Relaxed structures from a DFT study of these cases:
- tetrakis(dimethylamido)hafnium adsorbed on a full inhibitor layer of (dimethylamino)dimethyl(octyl)silane (bound by SiMe2(nOct)(NMe2) → SiC12H28N* + ½ H2; 1.3 per nm²) on bare Cu(111)
- the reaction Hf(NMe2)4 → Hf(NMe2)3* + NMe2* (Hf(NMe2)4 = tetrakis(dimethylamido)hafnium) at a full inhibitor layer of (dimethylamino)dimethyl(octyl)silane (bound by SiMe2(nOct)(NMe2) → SiC12H28N* + ½ H2; 1.3 per nm²) on bare Cu(111)
- the reaction Hf(NMe2)4 → C8H23HfN4* + H* (by C-H scission; Hf(NMe2)4 = tetrakis(dimethylamido)hafnium) at a full inhibitor layer of (dimethylamino)dimethyl(octyl)silane (bound by SiMe2(nOct)(NMe2) → SiC12H28N* + ½ H2; 1.3 per nm²) on bare Cu(111)
- the reaction [C12H28NSi]* + Hf(NMe2)4 → NMe2* + [C12H28NSi]Hf(NMe2)3* (Hf(NMe2)4 = tetrakis(dimethylamido)hafnium) at a full inhibitor layer of (dimethylamino)dimethyl(octyl)silane (bound by SiMe2(nOct)(NMe2) → SiC12H28N* + ½ H2; 1.3 per nm²) on bare Cu(111)
- tetrakis(dimethylamido)hafnium adsorbed on a full inhibitor layer of (dimethylamino)dimethyl(octyl)silane (bound by SiMe2(nOct)(NMe2) → SiC12H28N* + ½ H2; 1.3 per nm²), less one molecule per cell, on bare Cu(111)
- the reaction Hf(NMe2)4 → C8H23HfN4* + H* (by C-H scission; Hf(NMe2)4 = tetrakis(dimethylamido)hafnium) at a full inhibitor layer of (dimethylamino)dimethyl(octyl)silane (bound by SiMe2(nOct)(NMe2) → SiC12H28N* + ½ H2; 1.3 per nm²), less one molecule per cell, on bare Cu(111)

They can include metastable forms and reference structures, such as a clean host or a free molecule. Learned potentials proposed many of the starting structures, and made any amorphous part.

A slab (C32Cu108H80HfN6Si2), relaxed in r2SCAN+rVV10 with the first 54 atoms held:
229
Lattice="13.0813 0 0 -6.5407 11.3288 0 0 0 30" pbc="T T F"
Cu 2.907 0 6
Cu 7.267 0 6
Cu 11.628 0 6
Cu 0.727 1.259 6
Cu 5.087 1.259 6
Cu 9.448 1.259 6
Cu -1.454 2.518 6
Cu 2.907 2.518 6
Cu 7.267 2.518 6
Cu 0.727 3.776 6
Cu 5.087 3.776 6
Cu 9.448 3.776 6
Cu -1.454 5.035 6
Cu 2.907 5.035 6
Cu 7.267 5.035 6
Cu -3.634 6.294 6
Cu 0.727 6.294 6
Cu 5.087 6.294 6
Cu -1.454 7.553 6
Cu 2.907 7.553 6
Cu 7.267 7.553 6
Cu -3.634 8.811 6
Cu 0.727 8.811 6
Cu 5.087 8.811 6
Cu -5.814 10.07 6
Cu -1.453 10.07 6
Cu 2.907 10.07 6
Cu 1.454 0 8.056
Cu 5.814 0 8.056
Cu 10.174 0 8.056
Cu -0.727 1.259 8.056
Cu 3.634 1.259 8.056
Cu 7.994 1.259 8.056
Cu 1.454 2.518 8.056
Cu 5.814 2.518 8.056
Cu 10.174 2.518 8.056
Cu -0.727 3.776 8.056
Cu 3.634 3.776 8.056
Cu 7.994 3.776 8.056
Cu -2.907 5.035 8.056
Cu 1.454 5.035 8.056
Cu 5.814 5.035 8.056
Cu -0.727 6.294 8.056
Cu 3.634 6.294 8.056
Cu 7.994 6.294 8.056
Cu -2.907 7.553 8.056
Cu 1.454 7.553 8.056
Cu 5.814 7.553 8.056
Cu -5.087 8.811 8.056
Cu -0.727 8.811 8.056
Cu 3.634 8.811 8.056
Cu -2.907 10.07 8.056
Cu 1.454 10.07 8.056
Cu 5.814 10.07 8.056
Cu 2.178 1.25 10.052
Cu 6.539 1.257 10.075
Cu 10.913 1.256 10.113
Cu -0.028 2.508 10.113
Cu 4.375 2.503 10.122
Cu 8.71 2.529 10.097
Cu 2.178 3.782 10.099
Cu 6.533 3.768 10.104
Cu -0.028 5.02 10.09
Cu 4.347 5.024 10.08
Cu 8.733 5.028 10.093
Cu -2.191 6.269 10.095
Cu 2.176 6.29 10.147
Cu 6.501 6.28 10.114
Cu -0.025 7.529 10.079
Cu 4.33 7.523 10.144
Cu 8.724 7.51 10.096
Cu -2.174 8.812 10.138
Cu 2.177 8.771 10.105
Cu 6.533 8.785 10.07
Cu -4.357 10.047 10.07
Cu -0.03 10.072 10.115
Cu 4.363 10.078 10.099
Cu -2.156 11.327 10.133
Cu 2.159 11.319 10.071
Cu 6.523 11.312 10.094
Cu 10.912 3.734 10.154
Cu 0.781 1.25 12.048
Cu 9.407 1.263 12.032
Cu 2.909 2.486 12.094
Cu 7.259 2.53 12.145
Cu 0.722 3.776 12.11
Cu 5.079 3.8 12.123
Cu 7.302 5.031 12.096
Cu 0.676 6.27 12.106
Cu 7.263 7.519 12.112
Cu -3.676 8.753 12.101
Cu 0.66 8.795 12.068
Cu 5.094 8.8 12.078
Cu 7.273 10.028 12.068
Cu 2.871 10.068 12.056
Cu -3.657 11.324 12.058
Cu 0.703 11.31 12.116
Cu 5.131 1.281 12.225
Cu 9.459 3.773 12.187
Cu -1.48 5.005 12.218
Cu 2.899 5.014 12.156
Cu 5.058 6.261 12.227
Cu 9.467 6.255 12.236
Cu -1.483 7.499 12.155
Cu 5.056 11.279 12.199
Cu 2.865 7.595 12.308
Cu -1.539 10.059 12.29
Cu -1.436 2.492 12.389
N 11.676 1.032 13.852
C 6.525 1.151 13.869
H 7.318 0.377 14.028
C 4.33 5.33 13.953
H 3.341 4.854 14.134
H 0.695 1.107 14.193
H 9.594 1.27 14.211
H 7.017 2.074 14.222
H 5.039 4.579 14.328
H 0.67 4 14.454
H 7.74 5.411 14.513
H 0.744 7.519 14.483
H 5.672 8.753 14.497
H -3.714 9.255 14.519
H 2.01 9.646 14.48
H -3.952 11.008 14.513
N 2.844 7.716 14.58
H -1.497 8.319 14.638
N -1.934 10.385 14.564
C -0.227 0.731 14.664
C 10.53 1.067 14.749
H 3.302 2.102 14.732
H 6.605 7.316 14.657
H 3.752 9.604 14.727
H 1.606 6.019 14.759
H -0.101 9.396 14.832
H 6.45 10.98 14.822
H 6.842 3.965 14.941
Hf -2.51 4.799 14.868
C -3.342 10.201 14.93
C 1.594 7.077 15.01
C 2.818 9.116 15
Si 5.282 0.615 15.137
Si 4.284 6.784 15.112
C -1.153 9.257 15.082
C 5.812 7.887 15.161
H 10.4 0.134 15.314
C 7.606 4.667 15.308
H 10.666 1.872 15.477
C 0.46 3.816 15.514
C 3.958 1.862 15.578
N 8.842 3.974 15.605
H 8.758 7.121 15.584
H -0.304 1.206 15.652
H 0.876 2.837 15.772
H 4.527 2.785 15.766
N -0.954 3.895 15.782
H -3.482 10.179 16.021
H 1.007 4.559 16.116
N -2.409 6.42 16.121
H 1.436 7.192 16.093
H 2.654 9.219 16.085
H 7.193 5.175 16.194
H -1.243 9.173 16.17
H 7.833 2.26 16.275
C -3.643 7.106 16.44
H 7.322 8.79 16.396
H 2.156 1.133 16.534
C 6.323 8.358 16.529
C 8.578 2.984 16.627
H 5.376 10.283 16.577
H 0.602 11.169 16.65
H -3.451 8.151 16.714
C 6.148 0.274 16.783
C 3.139 1.51 16.838
H 9.466 2.421 16.908
H 3.072 5.552 16.91
C 3.973 6.165 16.862
H -0.496 6.157 16.954
C -1.221 3.551 17.17
H 2.618 3.552 17.188
H 4.805 5.533 17.186
C -1.456 6.612 17.193
H 6.457 7.498 17.197
C 5.466 9.406 17.226
H 6.263 1.211 17.334
H -1.154 2.466 17.339
H 8.913 6.643 17.291
H 3.599 0.693 17.404
H -1.285 7.678 17.39
H 4.448 9.035 17.37
H -0.96 10.926 17.428
H 8.17 3.448 17.542
H -2.218 3.875 17.481
H 3.868 6.97 17.594
C 2.948 2.693 17.776
H -0.502 4.035 17.841
H -1.814 6.18 18.143
H 3.915 2.98 18.209
H 3.488 11.052 18.244
H 12.313 0.627 18.407
H 1.013 2.048 18.408
H 7.135 9.95 18.464
C 6.049 9.838 18.569
C 1.929 2.431 18.874
H 8.012 1.096 18.972
H 1.335 4.487 18.989
C 5.473 11.151 19.089
C 3.956 11.175 19.229
H 10.347 1.989 19.265
H 5.894 9.041 19.307
H 2.281 1.633 19.54
C 1.576 3.672 19.684
H 3.624 10.32 19.833
C 9.988 1.139 19.858
C 8.471 1.191 19.959
H 12.468 0.064 20.057
H -0.426 2.994 20.062
H 2.45 4.014 20.251
H 8.127 2.129 20.4
H -0.375 5.45 20.477
H 8.091 0.373 20.576
C 0.396 3.456 20.622
H 10.435 1.256 20.852
C -0.11 4.739 21.268
H 0.67 2.733 21.401
H -2.136 4.056 21.613
H 0.701 5.207 21.837
C -1.312 4.507 22.172
H -1.677 5.438 22.61
H -1.062 3.829 22.991

A slab (C32Cu108H80HfN6Si2), relaxed in r2SCAN+rVV10 with the first 54 atoms held:
229
Lattice="13.0813 0 0 -6.5407 11.3288 0 0 0 30" pbc="T T F"
Cu 2.907 0 6
Cu 7.267 0 6
Cu 11.628 0 6
Cu 0.727 1.259 6
Cu 5.087 1.259 6
Cu 9.448 1.259 6
Cu -1.454 2.518 6
Cu 2.907 2.518 6
Cu 7.267 2.518 6
Cu 0.727 3.776 6
Cu 5.087 3.776 6
Cu 9.448 3.776 6
Cu -1.454 5.035 6
Cu 2.907 5.035 6
Cu 7.267 5.035 6
Cu -3.634 6.294 6
Cu 0.727 6.294 6
Cu 5.087 6.294 6
Cu -1.454 7.553 6
Cu 2.907 7.553 6
Cu 7.267 7.553 6
Cu -3.634 8.811 6
Cu 0.727 8.811 6
Cu 5.087 8.811 6
Cu -5.814 10.07 6
Cu -1.453 10.07 6
Cu 2.907 10.07 6
Cu 1.454 0 8.056
Cu 5.814 0 8.056
Cu 10.174 0 8.056
Cu -0.727 1.259 8.056
Cu 3.634 1.259 8.056
Cu 7.994 1.259 8.056
Cu 1.454 2.518 8.056
Cu 5.814 2.518 8.056
Cu 10.174 2.518 8.056
Cu -0.727 3.776 8.056
Cu 3.634 3.776 8.056
Cu 7.994 3.776 8.056
Cu -2.907 5.035 8.056
Cu 1.454 5.035 8.056
Cu 5.814 5.035 8.056
Cu -0.727 6.294 8.056
Cu 3.634 6.294 8.056
Cu 7.994 6.294 8.056
Cu -2.907 7.553 8.056
Cu 1.454 7.553 8.056
Cu 5.814 7.553 8.056
Cu -5.087 8.811 8.056
Cu -0.727 8.811 8.056
Cu 3.634 8.811 8.056
Cu -2.907 10.07 8.056
Cu 1.454 10.07 8.056
Cu 5.814 10.07 8.056
Cu 4.384 0.018 10.138
Cu 2.18 1.241 10.066
Cu 10.909 1.249 10.118
Cu 6.533 1.253 10.089
Cu -0.027 2.503 10.114
Cu 4.372 2.503 10.116
Cu 8.699 2.53 10.105
Cu 10.91 3.737 10.136
Cu 2.183 3.782 10.101
Cu 6.534 3.772 10.095
Cu -0.015 5.022 10.083
Cu 4.356 5.02 10.096
Cu 8.726 5.03 10.083
Cu -2.188 6.275 10.08
Cu 6.499 6.286 10.123
Cu -0.024 7.527 10.092
Cu 8.717 7.525 10.096
Cu -2.188 8.783 10.097
Cu 2.186 8.766 10.111
Cu 6.537 8.792 10.079
Cu -0.013 10.048 10.067
Cu -4.359 10.052 10.082
Cu 4.369 10.079 10.113
Cu 2.172 11.317 10.057
Cu 6.521 11.309 10.111
Cu 2.18 6.292 10.157
Cu 4.338 7.525 10.155
Cu 9.365 1.248 12.031
Cu 0.779 1.234 12.065
Cu 2.888 2.482 12.085
Cu 0.706 3.774 12.101
Cu 5.079 3.776 12.119
Cu 7.3 5.048 12.095
Cu 0.683 6.271 12.13
Cu 7.263 7.536 12.124
Cu -3.643 8.78 12.119
Cu 0.679 8.78 12.088
Cu 5.115 8.808 12.098
Cu -1.47 10.025 12.11
Cu 7.282 10.036 12.111
Cu 2.879 10.068 12.058
Cu -3.621 11.299 12.106
Cu 0.705 11.26 12.062
Cu 7.244 2.513 12.156
Cu 9.442 3.794 12.161
Cu -1.476 5.022 12.16
Cu 2.901 5.017 12.16
Cu -3.619 6.273 12.171
Cu -1.48 7.507 12.198
Cu 5.119 1.249 12.316
Cu 11.601 2.504 12.312
Cu 5.067 6.254 12.269
Cu 2.889 7.604 12.329
Cu 5.072 11.298 12.251
N 11.476 1.175 13.839
H 9.36 0.952 14.047
C 6.132 2.049 13.973
C 4.237 5.319 13.955
H 7.231 2.022 14.133
H 3.242 4.834 14.086
H 0.462 1.332 14.284
H 5.842 3.065 14.272
H 0.386 3.766 14.404
H 4.933 4.572 14.361
H -4.277 11.108 14.394
H 2.524 2.329 14.508
H 2.57 9.926 14.462
C 10.254 1.209 14.644
N 2.97 7.873 14.615
H 0.894 8.242 14.566
H 7.932 4.954 14.683
H 8.781 6.922 14.681
H 4.278 9.538 14.66
C -0.491 1.112 14.781
Hf -2.112 5.619 14.79
H 1.322 6.556 14.814
H 6.105 8.22 14.773
H -0.775 9.864 14.772
H 0.734 10.75 14.802
C 3.272 9.26 14.976
H -2.911 10.155 14.964
H 10.092 2.205 15.068
C 1.604 7.577 15.067
H 12.672 0.118 15.234
Si 4.181 6.69 15.201
H -4.224 8.581 15.151
C -3.537 11.011 15.212
H 6.549 6.647 15.327
C -0.22 10.627 15.324
N 3.794 0.866 15.358
Si 5.513 0.975 15.374
C 0.586 4.177 15.4
H 1.562 4.677 15.355
H 10.296 0.475 15.464
C 3.008 2.062 15.47
C 5.853 7.468 15.532
C -3.917 7.581 15.479
H -0.624 1.842 15.59
H 7.813 3.438 15.567
C 8.205 4.46 15.623
N -2.481 7.437 15.621
H 3.617 2.916 15.782
N 9.64 4.437 15.819
N -0.471 5.061 15.822
H 0.686 3.342 16.102
H 3.166 9.432 16.06
H -4.106 10.786 16.132
H 2.208 1.931 16.212
H 1.499 7.722 16.154
H 7.051 9.784 16.229
H -0.006 10.245 16.324
H 8.641 7.333 16.41
H 7.68 4.959 16.456
H 5.371 10.013 16.642
H -2.218 9.216 16.729
H 2.829 5.257 16.788
C -1.98 8.148 16.774
H -0.896 8.052 16.842
C 3.622 6 16.867
C 6.056 1.798 16.989
H 7.153 1.811 16.955
H 9.426 2.726 17.034
H 5.771 2.858 16.995
C 9.931 3.703 17.038
C 6.087 8.02 16.957
C 6.293 9.528 16.976
H 10.999 3.52 17.148
C -0.327 5.376 17.234
H 4.482 5.513 17.339
H 0.548 6.014 17.424
H 6.963 7.537 17.405
H -1.209 5.883 17.625
H 3.277 6.776 17.558
H 5.259 7.765 17.621
H -2.424 7.766 17.709
H 3.505 0.932 17.839
H -0.187 4.457 17.82
H 2.106 11.133 17.833
H 9.573 4.238 17.933
H 11.018 0.511 18.109
H 5.834 0.038 18.225
H 1.779 2.763 18.205
H 4.155 3.392 18.235
H -6.312 11.2 18.23
C 5.612 1.109 18.29
C 6.707 10.109 18.324
H 3.953 9.395 18.369
H -5.36 9.771 18.568
C 4.137 1.283 18.662
H 8.7 1.357 18.666
C 8.974 0.305 18.751
C 10.467 0.124 18.975
C 3.772 2.723 19.011
H 6.219 1.483 19.124
C 2.276 2.985 19.159
C 4.292 9.995 19.223
H 2.125 4.056 19.336
H -0.376 2.31 19.402
H 3.919 0.635 19.517
C 5.776 9.738 19.482
H 1.858 11.208 19.578
H 5.91 8.679 19.723
H 10.789 0.725 19.832
H 4.288 3.01 19.937
H 1.725 1.111 20.056
H 3.717 9.634 20.084
H 0.155 4.645 20.209
C 1.592 2.179 20.257
C 0.097 2.471 20.379
H 6.084 10.292 20.376
C -0.226 3.874 20.88
H -1.303 4.023 20.97
H -0.356 1.739 21.056
H 2.084 2.376 21.218
H 0.218 4.046 21.864

A slab (C24Cu108H56N2Si2), relaxed in r2SCAN+rVV10 with the first 54 atoms held:
192
Lattice="13.0813 0 0 -6.5407 11.3288 0 0 0 27.5" pbc="T T F"
Cu 2.907 0 6
Cu 7.267 0 6
Cu 11.628 0 6
Cu 0.727 1.259 6
Cu 5.087 1.259 6
Cu 9.448 1.259 6
Cu -1.454 2.518 6
Cu 2.907 2.518 6
Cu 7.267 2.518 6
Cu 0.727 3.776 6
Cu 5.087 3.776 6
Cu 9.448 3.776 6
Cu -1.454 5.035 6
Cu 2.907 5.035 6
Cu 7.267 5.035 6
Cu -3.634 6.294 6
Cu 0.727 6.294 6
Cu 5.087 6.294 6
Cu -1.454 7.553 6
Cu 2.907 7.553 6
Cu 7.267 7.553 6
Cu -3.634 8.811 6
Cu 0.727 8.811 6
Cu 5.087 8.811 6
Cu -5.814 10.07 6
Cu -1.453 10.07 6
Cu 2.907 10.07 6
Cu 1.454 0 8.055
Cu 5.814 0 8.055
Cu 10.174 0 8.055
Cu -0.727 1.259 8.055
Cu 3.634 1.259 8.055
Cu 7.994 1.259 8.055
Cu 1.454 2.518 8.055
Cu 5.814 2.518 8.055
Cu 10.174 2.518 8.055
Cu -0.727 3.776 8.055
Cu 3.634 3.776 8.055
Cu 7.994 3.776 8.055
Cu -2.907 5.035 8.055
Cu 1.454 5.035 8.055
Cu 5.814 5.035 8.055
Cu -0.727 6.294 8.055
Cu 3.634 6.294 8.055
Cu 7.994 6.294 8.055
Cu -2.907 7.553 8.055
Cu 1.454 7.553 8.055
Cu 5.814 7.553 8.055
Cu -5.087 8.811 8.055
Cu -0.727 8.811 8.055
Cu 3.634 8.811 8.055
Cu -2.907 10.07 8.055
Cu 1.454 10.07 8.055
Cu 5.814 10.07 8.055
Cu 6.548 1.214 10.12
Cu 2.172 1.251 10.086
Cu 10.895 1.25 10.092
Cu -0.007 2.505 10.095
Cu 4.352 2.506 10.079
Cu 8.714 2.505 10.085
Cu 2.173 3.767 10.09
Cu 6.532 3.771 10.097
Cu 10.896 3.767 10.094
Cu -0.007 5.019 10.091
Cu 4.368 5.045 10.132
Cu 8.699 5.023 10.106
Cu -2.184 6.283 10.077
Cu 2.172 6.28 10.084
Cu 6.532 6.281 10.106
Cu 4.373 7.527 10.11
Cu 8.704 7.536 10.099
Cu 0.007 7.555 10.111
Cu -2.172 8.819 10.133
Cu 2.175 8.805 10.086
Cu 6.541 8.791 10.1
Cu -4.37 10.059 10.084
Cu -0.028 10.056 10.14
Cu 4.335 10.062 10.108
Cu -2.181 11.297 10.129
Cu 2.164 11.314 10.1
Cu 6.532 11.32 10.088
Cu 2.85 0.002 12.106
Cu 11.621 0.002 12.129
Cu 0.705 1.252 12.139
Cu 5.076 1.262 12.096
Cu 9.457 1.272 12.108
Cu 2.888 2.503 12.121
Cu 7.261 2.49 12.104
Cu 11.623 2.51 12.136
Cu 5.061 3.733 12.116
Cu 0.716 3.758 12.134
Cu 9.442 3.765 12.123
Cu -1.455 5.015 12.136
Cu 2.895 5.012 12.122
Cu -3.606 6.274 12.102
Cu 0.718 6.259 12.123
Cu -1.461 7.523 12.111
Cu 2.93 7.497 12.081
Cu -3.672 8.794 12.103
Cu 0.728 8.762 12.143
Cu 5.062 8.827 12.102
Cu 7.251 10.066 12.123
Cu 7.257 4.999 12.167
Cu 7.256 7.537 12.162
Cu 2.911 10.062 12.166
Cu 0.74 11.275 12.222
Cu 5.118 6.278 12.303
Cu -1.522 10.087 12.337
C 6.491 6.336 13.89
C 1.322 9.987 13.866
H 1.19 8.891 14.049
H 7.066 5.418 14.141
H 7.233 7.148 14.099
H 2.338 10.181 14.258
H 6.227 9.492 14.42
H 8.825 1.347 14.457
H 6.389 1.779 14.539
H 2.173 5.474 14.514
H 10.385 3.247 14.576
H 3.845 3.593 14.62
H -2.904 8.639 14.618
N -1.54 10.254 14.569
H 4.212 0.895 14.683
H -3.538 10.934 14.682
H -1.211 8.16 14.769
H 4.073 8.595 14.832
H 8.011 3.659 15.004
C -1.941 8.921 15.061
Si 0.128 10.693 15.103
C -2.546 11.221 15.053
C 6.864 1.209 15.35
C 8.346 1.587 15.422
H 9.654 5.548 15.381
C 2.646 5.871 15.434
Si 5.389 6.558 15.415
H 2.533 6.957 15.416
C 4.23 4.065 15.543
N 4.034 5.496 15.527
C 5.987 9.343 15.484
C 10.058 3.446 15.608
H 5.291 3.815 15.619
H -1.733 5.169 15.61
C 4.831 8.337 15.584
H 12.843 0.148 15.687
C 8.589 3.057 15.72
H 6.904 8.941 15.939
H 4.64 10.968 15.903
C -2.741 4.904 15.952
C 5.678 10.692 16.132
H 8.868 0.978 16.17
H 10.668 2.79 16.244
H -2.044 8.918 16.151
H -2.585 11.24 16.153
H 6.353 1.502 16.277
H 2.072 5.475 16.285
H 3.71 3.598 16.393
H 4.337 8.424 16.562
H 8.194 3.291 16.716
H 0.445 8.786 16.698
H 7.471 6.706 16.798
C 0.434 9.876 16.767
H 6.75 5.109 16.923
C 6.518 6.175 16.87
H -3.317 7.295 17.192
H 1.409 10.187 17.151
C -2.865 5.215 17.44
H -1.615 6.96 17.447
H -0.313 10.159 17.515
C 5.91 10.666 17.644
H 9.867 0.053 17.675
H 12.027 1.442 17.816
H 9.22 4.933 17.801
H 6.039 6.459 17.811
C -2.622 6.678 17.775
H -6.091 10.624 17.82
H -2.152 4.594 17.997
H 5.503 9.737 18.064
C 11.839 0.523 18.386
H 7.675 1.181 18.363
H 9.844 2.438 18.42
C 10.34 0.361 18.614
C 9.655 1.621 19.124
C 8.153 1.449 19.308
C -2.789 6.985 19.256
H 3.629 10.866 19.317
H 12.333 0.659 19.354
H -2.605 8.039 19.476
H -3.803 6.747 19.589
H 7.684 2.366 19.671
H -2.096 6.393 19.858
H 7.931 0.653 20.024
H 10.115 1.926 20.071

A slab (C32Cu108H80HfN6Si2), relaxed in r2SCAN+rVV10 with the first 54 atoms held:
229
Lattice="13.0813 0 0 -6.5407 11.3288 0 0 0 30" pbc="T T F"
Cu 2.907 0 6
Cu 7.267 0 6
Cu 11.628 0 6
Cu 0.727 1.259 6
Cu 5.087 1.259 6
Cu 9.448 1.259 6
Cu -1.454 2.518 6
Cu 2.907 2.518 6
Cu 7.267 2.518 6
Cu 0.727 3.776 6
Cu 5.087 3.776 6
Cu 9.448 3.776 6
Cu -1.454 5.035 6
Cu 2.907 5.035 6
Cu 7.267 5.035 6
Cu -3.634 6.294 6
Cu 0.727 6.294 6
Cu 5.087 6.294 6
Cu -1.454 7.553 6
Cu 2.907 7.553 6
Cu 7.267 7.553 6
Cu -3.634 8.811 6
Cu 0.727 8.811 6
Cu 5.087 8.811 6
Cu -5.814 10.07 6
Cu -1.453 10.07 6
Cu 2.907 10.07 6
Cu 1.454 0 8.056
Cu 5.814 0 8.056
Cu 10.174 0 8.056
Cu -0.727 1.259 8.056
Cu 3.634 1.259 8.056
Cu 7.994 1.259 8.056
Cu 1.454 2.518 8.056
Cu 5.814 2.518 8.056
Cu 10.174 2.518 8.056
Cu -0.727 3.776 8.056
Cu 3.634 3.776 8.056
Cu 7.994 3.776 8.056
Cu -2.907 5.035 8.056
Cu 1.454 5.035 8.056
Cu 5.814 5.035 8.056
Cu -0.727 6.294 8.056
Cu 3.634 6.294 8.056
Cu 7.994 6.294 8.056
Cu -2.907 7.553 8.056
Cu 1.454 7.553 8.056
Cu 5.814 7.553 8.056
Cu -5.087 8.811 8.056
Cu -0.727 8.811 8.056
Cu 3.634 8.811 8.056
Cu -2.907 10.07 8.056
Cu 1.454 10.07 8.056
Cu 5.814 10.07 8.056
Cu 0.005 0.016 10.127
Cu 2.155 1.248 10.106
Cu 6.554 1.213 10.125
Cu 10.892 1.236 10.073
Cu 0.005 2.506 10.133
Cu 4.362 2.503 10.062
Cu 8.712 2.506 10.081
Cu 2.154 3.762 10.11
Cu 6.533 3.765 10.079
Cu 10.891 3.777 10.077
Cu 0.005 4.987 10.138
Cu 4.376 5.05 10.128
Cu 8.706 5.031 10.088
Cu -2.181 6.287 10.072
Cu 2.167 6.278 10.072
Cu 6.528 6.288 10.11
Cu 0.001 7.549 10.108
Cu 4.374 7.524 10.112
Cu 8.699 7.539 10.103
Cu -2.18 8.817 10.134
Cu 2.168 8.805 10.082
Cu 6.535 8.801 10.093
Cu -4.374 10.058 10.083
Cu -0.029 10.055 10.144
Cu 4.334 10.054 10.097
Cu -2.18 11.3 10.124
Cu 2.158 11.308 10.092
Cu 11.534 2.51 12.046
Cu 5.092 1.245 12.109
Cu 9.423 1.264 12.093
Cu 2.967 2.498 12.061
Cu 7.256 2.495 12.115
Cu 5.088 3.748 12.107
Cu 9.414 3.779 12.128
Cu -1.484 5.029 12.124
Cu 2.908 5.021 12.089
Cu 7.265 4.992 12.109
Cu 0.711 6.261 12.128
Cu 9.446 6.28 12.108
Cu -1.468 7.517 12.112
Cu 2.91 7.511 12.06
Cu -3.677 8.789 12.12
Cu 0.724 8.761 12.147
Cu 5.06 8.835 12.107
Cu 7.25 10.068 12.14
Cu -3.671 11.31 12.098
Cu 5.056 11.313 12.117
Cu 7.25 7.556 12.157
Cu 2.904 10.064 12.155
Cu 0.733 11.274 12.241
Cu 0.684 1.241 12.275
Cu 0.721 3.764 12.333
Cu 5.113 6.301 12.338
Cu -1.515 10.059 12.322
N 0.627 2.46 13.896
C 1.355 10.086 13.914
H -1.489 2.585 14.11
C 6.188 6.552 14.089
H 6.921 7.398 14.131
H 1.282 8.983 14.071
H 3.016 6.292 14.159
H 2.698 2.345 14.294
H 6.804 5.664 14.302
H 2.364 10.334 14.286
H 9.727 3.839 14.533
H 4.589 4.303 14.541
H 8.587 1.606 14.592
H 6.104 1.734 14.614
C -0.58 2.438 14.709
H -0.883 8.043 14.737
H -2.622 8.306 14.655
H 4.213 8.935 14.732
N -1.478 10.079 14.678
H 4.058 0.594 14.844
C 1.734 2.264 14.81
H -3.537 10.511 14.758
H 7.413 3.793 15.055
H 2.08 5.17 15.127
C -1.694 8.686 15.096
H -0.691 1.478 15.235
C 2.741 6.037 15.196
Si 0.13 10.7 15.153
C -2.595 10.89 15.173
H 1.689 1.275 15.298
C 6.638 1.227 15.431
C 8.051 1.807 15.533
H -0.568 3.243 15.464
H 1.715 3.016 15.623
C 9.483 3.887 15.605
C 4.459 4.37 15.63
H 8.94 5.975 15.624
H 2.193 6.886 15.615
H 6.162 10.047 15.613
H -2.424 5.675 15.72
Si 5.303 6.935 15.654
C 4.525 8.634 15.742
C 8.084 3.312 15.779
H 3.754 3.599 15.942
N 3.953 5.726 16.01
H 10.81 0.174 16.093
H 10.209 3.234 16.103
H 5.42 4.185 16.109
C 9.687 5.317 16.09
H -1.767 8.601 16.19
H 8.624 1.303 16.323
H 3.596 8.578 16.326
H -2.667 10.864 16.275
H 6.078 1.431 16.355
C 5.436 9.703 16.362
H -0.232 6.114 16.63
H 0.749 4.651 16.747
H 7.682 3.523 16.782
H 0.757 8.875 16.762
C 0.554 9.948 16.837
H 7.368 7.253 16.942
C 4.651 10.887 16.917
C 6.452 6.684 17.113
H 6.752 5.637 17.197
H 6.025 9.275 17.182
H 1.457 10.425 17.231
C 0.232 5.414 17.34
H -0.192 0.795 17.389
H 3.769 10.492 17.432
H 10.877 2.229 17.642
C 9.638 5.46 17.607
H -3.72 7.597 17.56
H -0.243 10.091 17.575
C 11.993 0.414 17.893
H -0.571 4.899 17.884
H -2.082 7.095 17.877
H 4.841 2.416 18.029
H 8.652 5.168 17.982
H 2.416 1.803 18.074
H -2.741 4.749 18.061
Hf 3.084 5.598 18.101
C -3.124 6.861 18.11
H 6.032 7.001 18.069
N 1.146 6.075 18.254
C 11.199 1.585 18.467
H 3.093 8.329 18.521
N 3.233 3.671 18.611
H 5.319 4.021 18.597
H 9.337 0.51 18.685
H 1.25 2.999 18.666
H -0.033 7.784 18.666
H 5.81 11.104 18.712
C 2.262 2.615 18.799
H 8.825 2.925 18.826
C 4.6 3.203 18.757
H -1.231 2.202 19.098
H 4.732 8.66 19.097
C 0.468 6.957 19.183
C 9.972 1.177 19.278
C 3.803 8.125 19.335
N 4.017 6.695 19.495
C -3.369 7.014 19.604
C 9.126 2.364 19.717
H 2.333 2.179 19.805
H 4.787 2.807 19.763
H -0.295 6.41 19.751
H 8.652 6.875 19.836
H 7.247 1.301 19.895
H 1.179 7.382 19.892
H -3.073 8 19.969
H 10.287 0.597 20.156
H -2.811 6.264 20.172
H 3.377 8.571 20.244
H 9.735 3.052 20.316
H 5.898 6.831 20.446
C 7.886 1.952 20.499
C 4.902 6.39 20.596
H 5.021 5.311 20.703
H 7.294 2.819 20.799
H 8.153 1.402 21.405
H 4.509 6.784 21.542
